Relaxed structures from a DFT study of interstitial H in amorphous In-Ga-Zn oxide (In:Ga:Zn = 1:1:2)

They can include metastable forms and reference structures, such as a clean host or a free molecule. Learned potentials proposed many of the starting structures, and made any amorphous part.

A periodic cell (Ga18HIn18O90Zn36, charge -1), relaxed in r2SCAN:
163
Lattice="12.7268 0 0 0 12.7268 0 0 0 12.7268" pbc="T T T"
O 5.339 9.994 0.003
In 4.464 2.4 0.328
O 4.507 0.275 0.517
Zn 10.773 9.916 0.521
Ga 10.58 2.396 0.788
Ga 2.125 4.942 0.821
O 3.551 6.152 0.803
O 11.209 0.473 0.944
Zn 7.877 0.936 0.883
In 5.689 5.781 0.934
O 12.216 8.636 1.038
Zn 0.538 0.308 1.126
O 7.876 4.965 1.062
Ga 9.674 5.506 1.139
Zn 8.119 10.841 1.198
O 1.26 11.309 1.216
O 10.932 4.148 1.388
Zn 2.647 7.804 1.631
O 6.503 1.951 1.752
O 0.654 2.033 1.883
In 5.343 9.598 2.112
O 5.889 7.62 2.306
O 10.865 10.766 2.338
O 8.668 12.404 2.279
O 3.929 2.427 2.363
O 6.178 11.423 2.38
Zn 7.125 3.638 2.475
O 1.661 4.597 2.541
In 5.036 0.56 2.611
O 9.437 6.589 2.583
Ga 10.51 12.655 2.605
O 10.277 1.957 2.72
O 8.21 9.418 2.675
O 3.371 9.708 2.67
Ga 2.241 11.182 2.72
In 12.464 3.763 2.816
Zn 7.809 7.53 2.83
O 5.669 4.92 2.865
Zn 12.674 8.871 2.917
Zn 2.14 1.873 3.07
O 1.593 7.756 3.244
O 2.981 12.722 3.338
Ga 9.844 9.797 3.514
O 12.168 5.679 3.747
Ga 10.689 6.702 3.908
O 0.953 10.45 3.935
In 4.172 3.805 3.974
O 11.055 8.483 3.957
O 8.1 3.737 4.137
Zn 1.542 5.933 4.053
In 7.406 11.795 4.117
Ga 9.338 2.413 4.197
In 5.245 6.697 4.231
O 11.513 12.707 4.187
O 3.504 5.701 4.488
O 5.597 0.376 4.631
O 8.244 0.933 4.692
In 2.56 9.06 4.7
O 2.694 2.556 4.794
O 12.628 3.18 4.825
O 7.271 6.994 4.773
O 9.114 10.636 4.982
O 4.514 8.405 5.117
Ga 12.565 11.469 5.055
Zn 8.098 5.243 5.344
O 6.53 10.339 5.349
Zn 3.699 12.725 5.31
Zn 11.967 1.495 5.444
O 9.992 5.861 5.376
Zn 6.699 1.933 5.455
Zn 7.593 8.795 5.52
O 5.413 3.284 5.595
O 3.431 10.84 5.615
Zn 11.85 4.877 5.715
O 10.222 2.437 5.837
O 1.12 5.387 5.979
O 0.584 0.05 6.12
Ga 4.928 9.941 6.11
O 11.816 10.159 6.086
In 1.595 3.4 6.304
Zn 9.162 0.765 6.385
O 1.645 8.369 6.408
H 3.304 0.893 6.618
Zn 4.344 2.28 6.853
O 8.773 8.587 7.019
Ga 0.023 8.89 7.019
In 9.93 10.358 6.986
Zn 2.114 6.598 7.078
Zn 9.704 6.758 7.068
O 7.855 1.925 7.24
O 11.607 7.481 7.176
O 10.329 12.344 7.2
O 8.326 5.043 7.354
Zn 9.466 3.43 7.454
O 0.348 2.267 7.597
O 11.388 4.688 7.612
O 3.957 6.521 7.631
O 3.153 3.533 7.82
Ga 0.794 0.504 7.862
O 5.221 9.611 7.879
O 5.328 1.041 8.084
Ga 7.087 1.048 8.648
Ga 4.025 4.986 8.573
Ga 11.837 6.301 8.594
Zn 4.984 7.829 8.61
O 0.291 9.684 8.659
Zn 10.54 0.406 8.855
O 5.734 4.38 8.947
Ga 7.328 5.32 8.914
O 1.023 6.602 8.873
O 2.238 0.041 8.953
O 10.207 2.387 9.028
O 6.81 7.092 8.962
O 7.518 12.004 8.975
O 9.906 6.897 9.146
In 8.452 8.383 9.133
Zn 6.062 10.766 9.077
In 12.051 3.343 9.174
O 9.855 10.042 9.246
O 12.44 12.678 9.342
In 4.115 0.462 9.574
In 1.627 8.491 9.712
O 3.683 8.277 10.133
Zn 11.589 9.672 10.06
O 11.773 5.252 10.173
O 7.218 1.915 10.257
O 1.039 3.385 10.311
O 3.263 5.299 10.299
O 7.185 9.601 10.305
Zn 5.82 3.212 10.44
O 8.289 4.665 10.424
Ga 1.228 12.107 10.372
O 9.744 0.19 10.616
Zn 2.903 3.412 10.612
Zn 1.071 5.436 10.567
O 4.836 11.523 10.584
Zn 9.099 2.136 10.665
Zn 9.927 5.689 10.715
O 4.234 2.071 10.845
O 1.963 10.52 10.834
In 8.561 11.215 10.767
O 12.704 8.308 11.051
Zn 3.811 6.796 11.524
Zn 3.735 9.801 11.451
In 11.534 0.213 11.61
Zn 6.417 8.625 11.69
O 11.85 10.854 11.703
O 0.962 0.519 11.819
O 11.555 2.37 11.868
O 5.747 6.963 11.989
Zn 0.765 2.557 12.112
Zn 7.699 3.94 12.153
O 5.708 3.944 12.347
Ga 5.556 11.846 12.309
O 10.262 6.462 12.441
O 7.344 12.172 12.384
O 0.904 5.791 12.472
Zn 12.128 7.022 12.49
In 0.841 9.754 12.54
O 9.056 10.011 12.455
O 8.891 2.365 12.659
O 2.538 3.35 12.657
O 2.628 8.642 12.672

A periodic cell (Ga18HIn18O90Zn36, charge -1), relaxed in HSE06:
163
Lattice="12.7268 0 0 0 12.7268 0 0 0 12.7268" pbc="T T T"
O 5.348 9.995 0.012
In 4.429 2.405 0.317
O 4.531 0.297 0.511
Zn 10.783 9.934 0.519
Ga 10.566 2.389 0.814
Ga 2.123 4.95 0.788
O 3.553 6.154 0.766
Zn 7.874 0.925 0.898
In 5.683 5.772 0.935
O 11.209 0.467 0.956
O 12.229 8.659 1.034
Zn 0.532 0.334 1.126
O 7.883 4.966 1.062
Ga 9.68 5.5 1.151
Zn 8.127 10.832 1.185
O 1.266 11.337 1.226
O 10.919 4.131 1.431
Zn 2.648 7.797 1.619
O 6.526 1.943 1.793
O 0.649 2.034 1.937
In 5.332 9.612 2.119
O 5.869 7.639 2.306
O 10.857 10.766 2.341
O 8.664 12.375 2.285
O 3.942 2.439 2.355
O 6.169 11.427 2.365
Zn 7.137 3.647 2.48
O 1.642 4.64 2.503
In 5.051 0.575 2.604
O 9.434 6.587 2.586
Ga 10.5 12.648 2.61
O 10.233 1.927 2.718
O 8.217 9.408 2.654
O 3.381 9.732 2.696
Ga 2.244 11.193 2.723
In 12.484 3.785 2.819
Zn 7.799 7.529 2.827
O 5.678 4.931 2.853
Zn 12.676 8.876 2.919
Zn 2.161 1.871 3.082
O 1.605 7.774 3.241
O 3.001 0 3.33
Ga 9.836 9.793 3.504
O 12.162 5.689 3.756
Ga 10.683 6.709 3.906
O 11.052 8.486 3.942
O 0.957 10.469 3.94
In 4.204 3.802 3.975
Zn 1.565 5.944 4.042
O 8.107 3.73 4.149
In 7.395 11.774 4.097
Ga 9.319 2.389 4.202
In 5.241 6.716 4.218
O 11.493 12.697 4.197
O 3.53 5.689 4.453
O 5.601 0.353 4.616
O 8.237 0.899 4.684
In 2.552 9.073 4.701
O 2.698 2.599 4.787
O 12.621 3.196 4.819
O 7.255 6.994 4.764
O 9.088 10.584 4.99
O 4.474 8.375 5.143
Ga 12.562 11.475 5.06
Zn 8.105 5.251 5.342
O 6.49 10.294 5.265
Zn 3.717 12.695 5.298
Zn 11.97 1.506 5.421
O 9.987 5.892 5.382
Zn 6.693 1.89 5.457
Zn 7.617 8.804 5.513
O 5.419 3.253 5.586
O 3.432 10.825 5.636
Zn 11.869 4.904 5.703
O 10.207 2.403 5.835
O 1.148 5.398 5.969
O 0.566 0.059 6.126
Ga 4.927 9.912 6.103
O 11.823 10.166 6.096
In 1.603 3.42 6.29
Zn 9.161 0.719 6.361
O 1.631 8.372 6.389
H 3.289 0.895 6.592
Zn 4.341 2.279 6.859
O 8.762 8.582 7.034
Ga 0.039 8.912 7.037
In 9.942 10.319 6.989
Zn 2.115 6.62 7.085
Zn 9.711 6.744 7.09
O 7.85 1.872 7.239
O 11.593 7.537 7.226
O 10.273 12.297 7.233
Zn 9.392 3.362 7.448
O 8.321 5.013 7.36
O 0.376 2.287 7.582
O 11.427 4.735 7.595
O 3.955 6.519 7.644
O 3.156 3.54 7.808
Ga 0.814 0.526 7.857
O 5.253 9.603 7.866
O 5.317 1.034 8.105
Ga 4.039 4.979 8.562
Ga 11.848 6.324 8.599
Zn 4.991 7.829 8.601
Ga 7.077 1.027 8.659
O 0.323 9.698 8.672
Zn 10.561 0.405 8.853
Ga 7.338 5.317 8.925
O 1.028 6.635 8.884
O 2.241 0.065 8.968
O 10.224 2.389 9.019
O 5.741 4.383 8.957
O 6.816 7.083 8.967
O 7.497 11.994 9.006
In 12.048 3.374 9.111
In 8.449 8.376 9.136
Zn 6.053 10.744 9.109
O 9.885 6.89 9.153
O 9.853 10.021 9.251
O 12.453 12.693 9.321
In 4.113 0.453 9.59
In 1.628 8.505 9.745
Zn 11.599 9.691 10.058
O 7.231 1.928 10.241
O 11.771 5.255 10.152
O 3.677 8.274 10.151
O 1.012 3.389 10.281
O 3.27 5.275 10.281
O 7.197 9.582 10.316
Zn 5.817 3.201 10.441
O 8.288 4.665 10.438
Ga 1.211 12.116 10.366
O 9.755 0.178 10.613
Zn 2.876 3.395 10.581
Zn 1.062 5.434 10.552
O 4.833 11.528 10.599
Zn 9.111 2.122 10.669
Zn 9.931 5.689 10.721
O 4.221 2.071 10.837
O 1.96 10.544 10.84
In 8.566 11.208 10.759
O 12.709 8.335 11.06
Zn 3.869 6.75 11.48
Zn 3.724 9.802 11.472
In 11.519 0.223 11.629
Zn 6.432 8.628 11.723
O 11.862 10.877 11.698
O 0.936 0.529 11.811
O 11.533 2.364 11.9
O 5.778 6.95 12.002
Zn 0.737 2.565 12.069
Zn 7.698 3.931 12.166
Ga 5.566 11.845 12.318
O 5.702 3.922 12.362
O 0.908 5.805 12.45
O 9.072 10.02 12.44
O 7.349 12.166 12.38
O 10.283 6.439 12.454
Zn 12.136 7.047 12.493
In 0.841 9.792 12.55
O 2.513 3.347 12.64
O 8.889 2.354 12.665
O 2.611 8.704 12.709

A periodic cell (Ga18HIn18O90Zn36, charge -1), relaxed in r2SCAN:
163
Lattice="12.7268 0 0 0 12.7268 0 0 0 12.7268" pbc="T T T"
O 2.469 8.729 0.037
Ga 5.535 11.707 0.192
In 4.459 2.363 0.31
O 5.502 9.831 0.418
Zn 10.538 9.699 0.46
O 4.356 0.302 0.692
Ga 10.575 2.367 0.728
Ga 2.183 4.954 0.756
O 3.573 6.218 0.758
O 11.183 0.405 0.888
Zn 7.793 0.965 0.876
In 5.705 5.835 0.936
O 7.816 4.958 1.009
O 12.095 8.575 1.028
Zn 0.504 0.3 1.091
Ga 9.601 5.51 1.11
Zn 8.142 10.816 1.178
O 10.876 4.156 1.332
O 1.165 11.292 1.256
O 0.61 2.141 1.552
Zn 2.687 7.839 1.664
O 6.385 1.985 1.751
O 8.632 12.426 2.236
O 10.651 10.665 2.26
O 6.072 11.606 2.307
Zn 7.115 3.655 2.448
O 3.757 2.458 2.495
O 1.573 4.671 2.453
O 5.803 7.542 2.461
Ga 10.499 12.582 2.542
O 9.342 6.579 2.568
O 8.099 9.377 2.644
In 5.496 9.605 2.592
In 4.903 0.642 2.726
O 10.4 1.943 2.667
In 12.426 3.757 2.743
Ga 2.184 11.178 2.736
O 5.595 4.861 2.829
O 3.38 9.76 2.781
Zn 12.572 8.783 2.89
Zn 1.949 1.897 3.034
Zn 7.714 7.468 2.995
O 1.543 7.684 3.24
O 2.801 0.052 3.38
Ga 9.71 9.746 3.558
O 12.023 5.504 3.913
Ga 10.544 6.616 3.928
O 10.947 8.414 3.945
O 0.866 10.39 3.935
O 8.253 3.838 3.974
Zn 1.563 5.843 4.041
In 7.405 11.888 4.047
Ga 9.415 2.473 4.098
In 4.328 3.632 4.1
O 11.531 12.625 4.112
In 5.109 6.577 4.278
O 0.679 2.673 4.382
O 8.308 1.007 4.637
O 3.458 5.431 4.632
O 5.623 0.425 4.706
In 2.402 9.054 4.696
O 6.303 10.084 4.698
O 7.091 6.913 4.912
O 9.021 10.749 4.97
O 4.293 8.317 5.118
Ga 12.491 11.397 5.095
Zn 3.59 0.155 5.323
Zn 12.14 1.473 5.257
Zn 7.894 5.096 5.429
O 9.803 5.897 5.419
Zn 6.752 1.909 5.545
O 3.342 2.134 5.527
O 10.479 2.499 5.638
O 5.836 3.612 5.58
O 3.411 10.982 5.687
Zn 7.221 8.664 5.831
Zn 11.852 5.303 5.927
Ga 4.859 9.937 5.881
O 1.126 5.25 5.98
O 11.677 10.079 6.078
O 0.646 12.687 6.093
Zn 9.39 0.844 6.245
In 1.74 3.288 6.312
O 1.526 8.302 6.384
O 11.621 7.23 7.044
O 8.703 8.635 7.04
Ga 12.608 8.783 6.987
In 9.785 10.453 6.998
O 8.084 2.009 7.137
Zn 4.725 2.916 7.066
Zn 2.065 6.555 7.094
Zn 9.562 6.779 7.106
O 10.473 12.376 7.13
Zn 9.589 3.47 7.428
O 8.313 5.031 7.41
O 5.779 9.399 7.398
O 0.363 2.253 7.538
O 11.34 4.626 7.668
O 3.905 6.648 7.716
Ga 0.747 0.472 7.842
O 5.454 1.312 7.812
O 3.156 3.712 7.908
Ga 7.191 1.097 8.467
Zn 5.03 7.958 8.618
O 0.141 9.533 8.632
Zn 6.064 10.934 8.588
O 7.701 12.029 8.616
Ga 3.995 5.153 8.719
Ga 11.774 6.274 8.672
Zn 10.51 0.358 8.843
O 2.286 0.158 8.876
O 5.687 4.363 8.925
Ga 7.302 5.288 8.948
O 0.983 6.572 8.889
O 10.246 2.336 9.012
O 6.793 7.069 8.979
In 12.073 3.283 9.218
O 9.925 6.988 9.161
In 8.347 8.434 9.177
In 4.366 0.15 9.269
O 9.754 10.057 9.262
O 12.454 12.64 9.347
In 1.581 8.493 9.741
O 7.288 1.886 10.115
O 3.678 8.325 10.147
Zn 11.49 9.608 10.06
O 11.739 5.206 10.215
O 6.93 9.741 10.194
Ga 1.362 12.189 10.326
Zn 5.767 3.035 10.355
O 1.052 3.354 10.354
O 8.29 4.667 10.426
O 3.264 5.275 10.419
Zn 2.931 3.223 10.496
O 9.693 0.128 10.6
Zn 1.109 5.396 10.571
O 4.24 1.846 10.673
Zn 9.14 2.115 10.663
Zn 9.894 5.716 10.724
H 5.339 10.929 10.704
In 8.381 11.257 10.685
O 1.83 10.505 10.801
O 12.649 8.271 11.055
O 4.634 11.368 11.215
Zn 4.02 6.796 11.463
In 11.522 0.12 11.555
Zn 3.653 9.72 11.664
O 0.927 0.48 11.802
O 11.489 2.303 11.782
O 11.6 10.737 11.755
O 5.899 7.078 12.022
Zn 6.753 8.793 11.992
Zn 7.635 3.914 12.106
Zn 0.75 2.547 12.178
O 5.672 3.891 12.251
O 10.215 6.502 12.444
O 8.732 9.764 12.355
O 7.274 12.157 12.429
O 0.883 5.736 12.458
Zn 12.121 6.959 12.484
In 0.676 9.785 12.535
O 2.633 3.357 12.608
O 8.844 2.349 12.656

A periodic cell (Ga18HIn18O90Zn36, charge -1), relaxed in HSE06:
163
Lattice="12.7268 0 0 0 12.7268 0 0 0 12.7268" pbc="T T T"
In 4.4 2.347 0.284
Ga 5.627 11.72 0.333
Zn 10.692 9.857 0.486
O 6.107 9.872 0.629
O 4.397 0.327 0.717
Ga 2.149 4.958 0.749
Ga 10.551 2.328 0.768
O 3.527 6.212 0.777
O 11.192 0.346 0.908
Zn 7.822 0.928 0.933
In 5.641 5.788 0.919
O 7.811 4.972 1.002
O 12.192 8.623 1.011
Zn 0.499 0.277 1.08
Ga 9.616 5.462 1.11
Zn 8.066 10.608 1.124
O 1.243 11.291 1.221
O 10.858 4.093 1.415
O 0.593 2.119 1.586
Zn 2.736 7.896 1.655
O 6.445 1.963 1.838
O 8.603 12.253 2.242
O 10.76 10.647 2.347
Zn 7.124 3.672 2.449
O 5.777 7.531 2.446
O 5.953 11.646 2.396
O 3.75 2.494 2.492
O 1.574 4.689 2.45
O 10.235 1.828 2.631
O 9.369 6.533 2.556
Ga 10.462 12.542 2.551
In 12.464 3.778 2.747
O 8.147 9.292 2.707
In 5.533 9.593 2.673
O 3.42 9.752 2.734
Ga 2.239 11.185 2.712
In 4.911 0.717 2.757
O 5.601 4.872 2.827
Zn 7.711 7.388 2.902
Zn 12.606 8.809 2.89
Zn 1.949 1.889 3.05
O 1.585 7.721 3.239
O 2.815 0.06 3.376
Ga 9.752 9.712 3.56
O 12.033 5.502 3.909
Ga 10.556 6.6 3.916
O 10.988 8.379 3.93
O 0.916 10.42 3.922
O 8.234 3.806 4.007
Zn 1.592 5.877 4.023
In 7.393 11.886 4.029
Ga 9.373 2.428 4.101
In 4.328 3.66 4.093
O 11.501 12.626 4.128
In 5.141 6.594 4.282
O 0.659 2.679 4.379
O 3.487 5.462 4.61
O 5.608 0.437 4.739
O 8.288 0.955 4.66
In 2.438 9.085 4.697
O 6.295 10.112 4.711
O 7.129 6.939 4.859
O 8.952 10.597 5.008
O 4.32 8.329 5.106
Ga 12.511 11.411 5.061
Zn 12.123 1.475 5.247
Zn 3.611 0.135 5.307
Zn 7.92 5.125 5.412
O 9.803 5.905 5.409
O 3.315 2.145 5.502
Zn 7.491 8.787 5.549
Zn 6.738 1.901 5.564
O 10.447 2.469 5.623
O 5.8 3.59 5.577
O 3.44 10.951 5.663
Zn 11.864 5.316 5.913
Ga 4.887 9.908 5.935
O 1.139 5.244 5.951
O 11.69 10.083 6.028
O 0.636 12.691 6.086
Zn 9.368 0.843 6.27
In 1.737 3.294 6.291
O 1.529 8.307 6.356
Ga 12.598 8.767 6.926
Zn 4.681 2.891 7.045
O 11.609 7.224 7.006
O 8.696 8.632 7.029
In 9.836 10.412 7.01
Zn 2.062 6.552 7.062
Zn 9.536 6.771 7.101
O 10.417 12.347 7.145
O 8.057 1.991 7.158
Zn 9.542 3.472 7.446
O 8.282 5.045 7.419
O 0.356 2.27 7.498
O 5.671 9.5 7.523
O 11.309 4.628 7.633
O 3.895 6.615 7.685
Ga 0.753 0.498 7.819
O 5.428 1.338 7.872
O 3.135 3.71 7.9
Ga 7.163 1.126 8.52
Ga 11.739 6.273 8.637
Zn 5.013 7.94 8.553
O 0.079 9.51 8.58
Ga 3.966 5.147 8.719
Zn 6.013 10.974 8.716
O 7.641 12.069 8.749
Zn 10.514 0.359 8.844
O 0.94 6.552 8.844
O 2.274 0.21 8.868
O 10.246 2.342 9.014
O 5.662 4.409 8.966
Ga 7.279 5.321 8.967
O 6.787 7.103 9.002
In 12.063 3.296 9.15
O 9.917 7.007 9.146
In 8.337 8.463 9.15
O 9.749 10.059 9.23
In 4.345 0.187 9.323
O 12.453 12.67 9.31
In 1.505 8.46 9.643
O 3.578 8.283 10.047
O 7.297 1.985 10.124
Zn 11.483 9.644 10.067
O 11.713 5.195 10.166
O 0.994 3.332 10.337
O 6.961 9.726 10.259
Ga 1.328 12.227 10.296
Zn 5.739 3.071 10.374
O 3.191 5.271 10.397
Zn 2.873 3.235 10.484
O 8.253 4.731 10.455
O 9.723 0.134 10.602
Zn 1.041 5.376 10.559
O 4.209 1.887 10.704
Zn 9.152 2.092 10.69
Zn 9.886 5.735 10.714
O 1.806 10.524 10.698
In 8.397 11.278 10.747
H 5.454 10.911 10.892
O 12.667 8.288 11.04
Zn 3.52 9.748 11.388
Zn 3.847 6.813 11.486
O 4.72 11.201 11.451
In 11.524 0.144 11.571
O 11.757 10.795 11.709
O 0.928 0.496 11.788
O 11.47 2.29 11.844
Zn 6.511 8.712 11.877
O 5.743 7.017 11.996
Zn 7.627 3.896 12.116
Zn 0.718 2.545 12.182
O 5.651 3.868 12.313
O 9.005 9.926 12.31
O 0.86 5.742 12.446
O 7.279 12.236 12.407
O 10.255 6.437 12.457
Zn 12.123 7.005 12.493
In 0.763 9.783 12.498
O 2.587 3.36 12.608
O 8.838 2.344 12.675
O 2.57 8.735 12.7

A periodic cell (Ga18HIn18O90Zn36, charge -1), relaxed in r2SCAN:
163
Lattice="12.7268 0 0 0 12.7268 0 0 0 12.7268" pbc="T T T"
In 4.484 2.548 0.506
Zn 10.569 9.908 0.478
O 4.357 0.417 0.646
Ga 10.623 2.331 0.668
O 11.218 0.403 0.826
Zn 7.778 0.958 0.804
Ga 2.111 5.01 0.852
In 5.7 5.866 0.929
O 3.551 6.199 0.907
O 12.097 8.624 0.993
Zn 0.512 0.269 1.066
O 7.849 5.001 1.056
Ga 9.659 5.496 1.116
Zn 7.856 10.857 1.188
O 1.212 11.258 1.181
O 10.914 4.122 1.303
O 0.647 2.089 1.597
O 6.406 1.997 1.747
Zn 2.69 7.882 1.674
O 8.648 12.446 2.173
O 10.761 10.7 2.31
O 6.159 11.406 2.347
O 5.849 7.59 2.427
Zn 7.137 3.673 2.458
O 1.527 4.617 2.522
Ga 10.531 12.601 2.511
In 4.987 0.521 2.633
O 3.791 2.401 2.583
O 9.397 6.562 2.574
O 10.452 1.954 2.674
O 8.137 9.375 2.685
O 3.358 9.719 2.672
Ga 2.185 11.158 2.684
In 12.39 3.658 2.791
O 5.591 4.846 2.83
Zn 12.576 8.814 2.853
Zn 7.772 7.477 2.951
In 5.449 9.565 2.963
Zn 1.961 1.856 3.083
O 1.526 7.685 3.251
O 2.859 12.721 3.34
Ga 9.759 9.748 3.533
O 12.02 5.448 3.931
Ga 10.589 6.614 3.938
O 10.988 8.405 3.935
O 0.902 10.406 3.92
O 8.241 3.786 4.012
In 7.489 11.853 4.046
Ga 9.435 2.437 4.104
Zn 1.545 5.83 4.052
O 11.561 12.656 4.112
In 4.31 3.617 4.158
In 5.142 6.535 4.226
O 0.663 2.608 4.434
O 5.627 0.391 4.642
O 8.306 0.996 4.615
O 3.468 5.459 4.623
In 2.41 9.048 4.678
O 7.107 6.875 4.88
O 4.408 8.441 4.87
O 6.399 10.139 4.881
O 9.116 10.763 4.949
Ga 12.504 11.409 5.08
Zn 3.619 0.138 5.243
Zn 12.124 1.445 5.391
Zn 7.948 5.098 5.42
O 9.82 5.89 5.416
Zn 6.738 1.896 5.484
O 3.318 2.081 5.553
O 5.774 3.542 5.649
O 10.423 2.47 5.698
O 3.447 10.96 5.713
Zn 11.878 5.238 5.921
Zn 7.233 8.544 5.905
O 1.151 5.206 5.974
Ga 4.902 9.929 5.989
O 11.735 10.049 6.049
O 0.609 12.638 6.182
Zn 9.275 0.83 6.294
In 1.719 3.233 6.361
O 1.611 8.283 6.393
O 11.682 7.208 7.029
O 8.77 8.586 7.044
Ga 12.667 8.761 6.965
In 9.854 10.39 6.96
Zn 4.668 2.771 7.112
Zn 2.089 6.495 7.082
Zn 9.631 6.746 7.104
O 10.361 12.347 7.133
O 7.899 1.892 7.167
Zn 9.603 3.458 7.425
O 8.327 4.984 7.399
O 5.846 9.141 7.358
O 0.345 2.203 7.551
O 11.388 4.581 7.66
O 3.943 6.586 7.653
O 3.15 3.691 7.925
Ga 0.679 0.397 7.962
O 5.243 1.178 8.008
In 4.199 12.116 8.472
Ga 7.016 1.053 8.557
Ga 11.822 6.204 8.644
O 0.207 9.568 8.586
Zn 6.225 10.612 8.649
Ga 3.991 5.128 8.719
Zn 5.068 7.816 8.656
Zn 10.38 0.377 8.831
O 7.56 12.014 8.803
O 2.262 0.068 8.867
O 5.694 4.376 8.95
Ga 7.332 5.263 8.941
O 1.005 6.538 8.873
O 10.157 2.381 9.005
O 6.874 7.044 9.021
O 9.986 6.906 9.14
In 8.484 8.376 9.199
O 9.812 10.056 9.232
O 12.251 0.165 9.349
In 12.069 3.167 9.267
In 1.598 8.473 9.673
O 3.676 8.308 10.044
Zn 11.562 9.691 10.021
O 7.234 1.912 10.154
O 11.758 5.143 10.201
O 7.081 9.653 10.163
O 1.069 3.356 10.379
O 8.288 4.656 10.448
O 3.255 5.352 10.422
Zn 5.862 3.185 10.453
Zn 2.92 3.405 10.642
Zn 1.047 5.395 10.6
O 9.724 0.152 10.664
H 4.248 1.183 10.746
Zn 9.093 2.079 10.658
Zn 9.936 5.644 10.718
Ga 2.202 12.316 10.691
O 4.12 12.353 10.742
In 8.404 11.296 10.753
O 1.965 10.496 10.854
O 4.302 2.155 10.981
O 12.666 8.273 10.991
In 11.708 0.126 11.408
Zn 3.769 6.886 11.609
Zn 3.63 9.664 11.554
O 11.692 10.764 11.725
O 1.124 0.535 11.821
O 11.586 2.297 11.751
Zn 6.417 8.86 11.79
O 5.701 7.164 12.057
Zn 0.808 2.563 12.232
Zn 7.7 3.951 12.17
Ga 5.267 12.031 12.233
O 7.097 12.3 12.267
O 5.719 4.024 12.352
O 10.224 6.476 12.422
O 8.77 10 12.445
O 0.863 5.779 12.485
Zn 12.102 7.014 12.475
In 0.721 9.733 12.477
O 5.178 10.206 12.489
O 8.872 2.364 12.65
O 2.467 8.495 12.628
O 2.624 3.447 12.71
